Relaxed structures: Pm-3m FeRh(111) on P63/mmc La(0001)

3 cells of FeRh(111) on 4 of La(0001), with [11-2] along [11-20]; the film is strained by +2.6% and +2.6% in the plane and −2.9% along its normal. The learned potential PET-MAD placed the film on the substrate, for up to three pairs of terminations. DFT then relaxed up to 6 Å on each side of the interface, with the rest of the substrate held and the rest of the film rigid, and the same atoms of each slab alone.

The strained slab of Pm-3m FeRh(111) alone (21 Fe and 21 Rh atoms), relaxed in r2SCAN+rVV10:
42
Lattice="7.5005 0 0 -3.7503 6.4957 0 0 0 24" pbc="T T F"
Rh 0.409 0.946 6.664
Rh 4.16 3.112 6.664
Rh 0.409 5.277 6.664
Fe 5.409 0.946 7.333
Fe 1.659 3.111 7.333
Fe -2.091 5.276 7.333
Rh 2.909 0.945 8.165
Rh -0.841 3.11 8.165
Rh 2.909 5.276 8.165
Fe 0.409 0.945 9.014
Fe 4.159 3.11 9.014
Fe 0.409 5.276 9.014
Rh 5.409 0.944 9.878
Rh 1.659 3.109 9.878
Rh -2.092 5.275 9.878
Fe 2.909 0.944 10.682
Fe -0.841 3.11 10.682
Fe 2.909 5.275 10.682
Rh 0.408 0.944 11.567
Rh 4.159 3.109 11.567
Rh 0.408 5.274 11.567
Fe 5.409 0.944 12.418
Fe 1.658 3.109 12.418
Fe -2.092 5.274 12.418
Rh 2.909 0.944 13.255
Rh -0.842 3.109 13.255
Rh 2.909 5.274 13.255
Fe 0.408 0.944 14.092
Fe 4.159 3.109 14.092
Fe 0.408 5.274 14.092
Rh 5.409 0.944 14.929
Rh 1.658 3.109 14.929
Rh -2.092 5.274 14.929
Fe 2.909 0.944 15.766
Fe -0.842 3.109 15.766
Fe 2.909 5.274 15.766
Rh 0.408 0.944 16.603
Rh 4.159 3.109 16.603
Rh 0.408 5.274 16.603
Fe 5.409 0.944 17.439
Fe 1.658 3.109 17.439
Fe -2.092 5.274 17.439

The strained slab of Pm-3m FeRh(111) alone (21 Fe and 21 Rh atoms), relaxed in r2SCAN+rVV10:
42
Lattice="7.5005 0 0 -3.7503 6.4957 0 0 0 24" pbc="T T F"
Fe 4.034 1.269 6.659
Fe 0.284 3.435 6.659
Fe 4.034 5.6 6.659
Rh 1.533 1.268 7.425
Rh 5.284 3.434 7.425
Rh 1.533 5.599 7.425
Fe 6.534 1.269 7.965
Fe 2.784 3.434 7.965
Fe -0.966 5.599 7.965
Rh 4.034 1.269 9.063
Rh 0.283 3.434 9.063
Rh 4.034 5.599 9.063
Fe 1.534 1.269 9.856
Fe 5.284 3.434 9.856
Fe 1.534 5.599 9.856
Rh 6.534 1.269 10.705
Rh 2.784 3.434 10.705
Rh -0.966 5.599 10.705
Fe 4.034 1.27 11.57
Fe 0.284 3.435 11.57
Fe 4.034 5.6 11.57
Rh 1.534 1.27 12.418
Rh 5.285 3.435 12.418
Rh 1.534 5.6 12.418
Fe 6.535 1.27 13.255
Fe 2.784 3.435 13.255
Fe -0.966 5.6 13.255
Rh 4.034 1.27 14.092
Rh 0.284 3.435 14.092
Rh 4.034 5.6 14.092
Fe 1.534 1.27 14.929
Fe 5.285 3.435 14.929
Fe 1.534 5.6 14.929
Rh 6.535 1.27 15.766
Rh 2.784 3.435 15.766
Rh -0.966 5.6 15.766
Fe 4.034 1.27 16.603
Fe 0.284 3.435 16.603
Fe 4.034 5.6 16.603
Rh 1.534 1.27 17.439
Rh 5.285 3.435 17.439
Rh 1.534 5.6 17.439
